Relaxed structures: GaSb/Al0.75Ga0.25As0.1875Sb0.8125 on Al0.75Ga0.25As0.1875Sb0.8125(001)

Each layer is strained to the substrate's lattice, and an alloy is one quasirandom cell.

Bulk GaSb, strained in its (001) plane (GaSb), relaxed in r2SCAN+rVV10:
{"group": "I-4m2", "cell": {"a": 4.284, "c": 6.156}, "sites": [["Ga", "2a", 0, 0, 0], ["Sb", "2d", 0, 0.5, 0.75]]}

Bulk Al0.75Ga0.25As0.1875Sb0.8125, strained in its (001) plane (12 Al, 3 As, 4 Ga and 13 Sb atoms), relaxed in r2SCAN+rVV10:
32
Lattice="8.5687 0 0 0 8.5687 0 0 0 12.1175" pbc="T T T"
Ga 0.024 4.285 0.723
Ga 4.262 4.285 0.722
Al 0.125 8.566 0.819
Al 4.163 8.566 0.816
Sb 6.429 0.001 2.266
Sb 2.143 4.284 2.266
Sb 6.427 4.284 2.254
As 2.143 8.568 2.272
Al 2.142 2.04 3.699
Al 2.142 6.528 3.701
Al 6.426 2.143 3.837
Al 6.426 6.426 3.837
Sb 0.054 2.129 5.33
Sb 4.228 2.128 5.326
Sb 0.055 6.441 5.333
Sb 4.227 6.44 5.33
Al 0.119 0.003 6.912
Al 4.167 0.002 6.905
Ga 0.117 4.282 6.865
Al 4.152 4.281 6.879
As 2.144 0.005 8.349
As 2.135 4.281 8.331
Sb 6.433 4.287 8.315
Sb 6.426 8.567 8.323
Ga 2.141 2.155 9.709
Al 2.14 6.418 9.679
Al 6.431 2.133 9.865
Al 6.431 6.437 9.875
Sb 0.054 2.127 11.338
Sb 4.233 2.129 11.334
Sb 0.06 6.441 11.337
Sb 4.228 6.439 11.332

A superlattice of the two layers (18 Al, 4 As, 30 Ga and 44 Sb atoms), relaxed in r2SCAN:
96
Lattice="8.5687 0 0 0 8.5687 0 0 0 36.6486" pbc="T T T"
Ga 4.289 0 0.82
Ga 8.566 0 0.82
Ga 0.023 4.284 0.785
Ga 4.263 4.284 0.785
Sb 2.143 0 2.35
Sb 2.143 4.284 2.347
Sb 6.428 4.284 2.305
Sb 6.427 0 2.352
Ga 2.143 2.142 3.882
Ga 6.427 2.152 3.869
Ga 2.143 6.426 3.882
Ga 6.427 6.416 3.869
Sb 4.288 2.146 5.412
Sb 8.566 2.146 5.412
Sb 4.288 6.422 5.412
Sb 8.566 6.422 5.412
Ga 4.287 0 6.946
Ga 8.567 0 6.946
Ga 0 4.284 6.952
Ga 4.285 4.284 6.952
Sb 2.142 0 8.486
Sb 6.427 0 8.487
Sb 2.142 4.284 8.487
Sb 6.427 4.284 8.488
Ga 2.142 2.144 10.027
Ga 6.427 2.142 10.025
Ga 2.142 6.424 10.027
Ga 6.427 6.426 10.025
Sb 4.287 2.145 11.564
Sb 8.566 2.145 11.564
Sb 4.287 6.423 11.564
Sb 8.566 6.423 11.564
Ga 0.001 0 13.096
Ga 4.283 0 13.096
Ga 4.293 4.284 13.109
Ga 8.56 4.284 13.11
Sb 2.142 0 14.632
Sb 6.426 0 14.628
Sb 2.142 4.284 14.629
Sb 6.426 4.284 14.671
Ga 2.142 2.146 16.164
Ga 6.426 2.119 16.191
Ga 2.142 6.422 16.163
Ga 6.426 6.45 16.191
Sb 0.013 2.122 17.717
Sb 4.271 2.122 17.718
Sb 0.013 6.445 17.716
Sb 4.271 6.446 17.717
Ga 4.29 4.284 19.212
Ga 8.562 4.284 19.211
Al 0.098 -0.001 19.316
Al 4.186 -0.001 19.319
As 2.14 0 20.744
Sb 2.141 4.285 20.726
Sb 6.428 -0.001 20.788
Sb 6.426 4.285 20.773
Al 2.14 2.043 22.174
Al 2.14 6.526 22.175
Al 6.425 2.144 22.342
Al 6.425 6.425 22.345
Sb 0.06 2.129 23.818
Sb 4.22 2.129 23.813
Sb 0.061 6.441 23.82
Sb 4.218 6.44 23.817
Al 0.122 0.003 25.395
Al 4.162 0.003 25.388
Ga 0.121 4.283 25.35
Al 4.149 4.281 25.363
As 2.144 0.005 26.83
As 2.136 4.283 26.812
Sb 6.432 4.287 26.797
Sb 6.426 8.567 26.803
Ga 2.14 2.157 28.186
Al 2.14 6.42 28.153
Al 6.431 2.133 28.345
Al 6.431 6.437 28.356
Sb 0.059 2.127 29.814
Sb 4.228 2.13 29.809
Sb 0.066 6.442 29.811
Sb 4.222 6.439 29.806
Ga 0.037 4.285 31.314
Ga 4.251 4.285 31.314
Al 0.135 8.566 31.407
Al 4.152 8.566 31.402
Sb 6.427 0.003 32.821
Sb 6.428 4.283 32.816
As 2.145 -0.001 32.879
Sb 2.144 4.284 32.885
Al 2.144 2.034 34.32
Al 2.144 6.534 34.32
Al 6.427 2.14 34.38
Al 6.427 6.43 34.378
Sb 0.017 2.124 35.908
Sb 4.269 2.124 35.909
Sb 0.017 6.444 35.907
Sb 4.27 6.444 35.908
